Relaxed crystal structures

YbRe3O12 (P63/m), relaxed in r2SCAN:
{"group": "P6_3/m", "cell": {"a": 9.995, "c": 6.041}, "sites": [["Yb", "2c", "1/3", "2/3", 0.25], ["Re", "6h", 0.3969, 0.0922, 0.25], ["O", "6h", 0.1073, 0.4008, 0.25], ["O", "6h", 0.2754, 0.165, 0.25], ["O", "12i", 0.1576, 0.6427, 0.5169]]}

LiYbO2 (I41/amd), relaxed in r2SCAN:
{"group": "I4_1/amd", "origin": 2, "cell": {"a": 4.371, "c": 10.03}, "sites": [["Li", "4a", 0, 0.75, 0.125], ["Yb", "4b", 0, 0.25, 0.375], ["O", "8e", 0, 0.25, 0.1498]]}

Yb2Te5O13 (P-1), relaxed in r2SCAN:
{"group": "P-1", "cell": {"a": 6.898, "b": 8.685, "c": 10.576, "alpha": 88.45, "beta": 86.73, "gamma": 74.64}, "sites": [["Yb", "2i", -0.0007, 0.2585, 0.2602], ["Yb", "2i", 0.4488, 0.4721, 0.3202], ["Te", "2i", 0.1249, 0.3522, 0.6063], ["Te", "2i", 0.1569, 0.804, 0.1402], ["Te", "2i", 0.2734, 0.3953, 0.9867], ["Te", "2i", 0.2914, 0.8766, 0.4749], ["Te", "2i", 0.4401, 0.901, 0.8001], ["O", "2i", 0.044, 0.3513, 0.0672], ["O", "2i", 0.0589, 0.8213, 0.5404], ["O", "2i", 0.0624, 0.2679, 0.7768], ["O", "2i", 0.0657, 0.0149, 0.1936], ["O", "2i", 0.1286, 0.4949, 0.3989], ["O", "2i", 0.2316, 0.4995, 0.6854], ["O", "2i", 0.3154, 0.7352, 0.7871], ["O", "2i", 0.3245, 0.2269, 0.2782], ["O", "2i", 0.3366, 0.7375, 0.2697], ["O", "2i", 0.3371, 0.5121, 0.118], ["O", "2i", 0.3489, 0.9803, 0.6226], ["O", "2i", 0.4595, 0.1946, 0.0215], ["O", "2i", 0.4668, 0.6705, 0.4999]]}

Yb(NO3)3 (P21/c), relaxed in r2SCAN:
{"group": "P2_1/c", "cell": {"a": 11.063, "b": 6.083, "c": 9.671, "beta": 92.05}, "sites": [["Yb", "4e", 0.2353, 0.1937, 0.2079], ["N", "4e", 0.0102, 0.1035, 0.6757], ["N", "4e", 0.2835, 0.7433, 0.1887], ["N", "4e", 0.3749, 0.2147, 0.9617], ["O", "4e", 0.0496, 0.2316, 0.5862], ["O", "4e", 0.0807, 0.0603, 0.7777], ["O", "4e", 0.0924, 0.5257, 0.8361], ["O", "4e", 0.2173, 0.6616, 0.5989], ["O", "4e", 0.2589, 0.2377, 0.9525], ["O", "4e", 0.3074, 0.5445, 0.1789], ["O", "4e", 0.3268, 0.645, 0.7869], ["O", "4e", 0.4195, 0.1647, 0.0767], ["O", "4e", 0.4321, 0.2556, 0.3572]]}

BaYb2O4 (Pnma), relaxed in r2SCAN:
{"group": "Pnma", "cell": {"a": 10.287, "b": 3.401, "c": 11.982}, "sites": [["Ba", "4c", 0.2464, 0.25, 0.15], ["Yb", "4c", 0.0787, 0.25, 0.8921], ["Yb", "4c", 0.0723, 0.25, 0.389], ["O", "4c", 0.0692, 0.25, 0.5734], ["O", "4c", 0.2919, 0.25, 0.8424], ["O", "4c", 0.3862, 0.25, 0.5167], ["O", "4c", 0.4789, 0.25, 0.283]]}

YbMnO3 (Pnma), relaxed in r2SCAN:
{"group": "Pnma", "cell": {"a": 5.513, "b": 7.476, "c": 5.233}, "sites": [["Yb", "4c", 0.0667, 0.25, 0.4819], ["Mn", "4a", 0, 0, 0], ["O", "4c", 0.469, 0.25, 0.601], ["O", "8d", 0.1988, 0.5521, 0.6993]]}

YbVO3 (Pnma), relaxed in r2SCAN:
{"group": "Pnma", "cell": {"a": 5.517, "b": 7.562, "c": 5.208}, "sites": [["Yb", "4c", 0.0656, 0.25, 0.4802], ["V", "4a", 0, 0, 0], ["O", "4c", 0.4652, 0.25, 0.6045], ["O", "8d", 0.1986, 0.5528, 0.7013]]}

Ba3Yb4O9 (R3), relaxed in r2SCAN:
{"group": "R3", "cell": {"a": 6.014, "c": 24.998}, "sites": [["Ba", "3a", 0, 0, 0], ["Ba", "3a", 0, 0, 0.1624], ["Ba", "3a", 0, 0, 0.584], ["Yb", "3a", 0, 0, 0.2991], ["Yb", "3a", 0, 0, 0.4232], ["Yb", "3a", 0, 0, 0.7379], ["Yb", "3a", 0, 0, 0.8624], ["O", "9b", 0.0139, 0.5733, 0.0248], ["O", "9b", 0.1228, 0.3323, 0.9144], ["O", "9b", 0.2393, 0.8899, 0.4684]]}
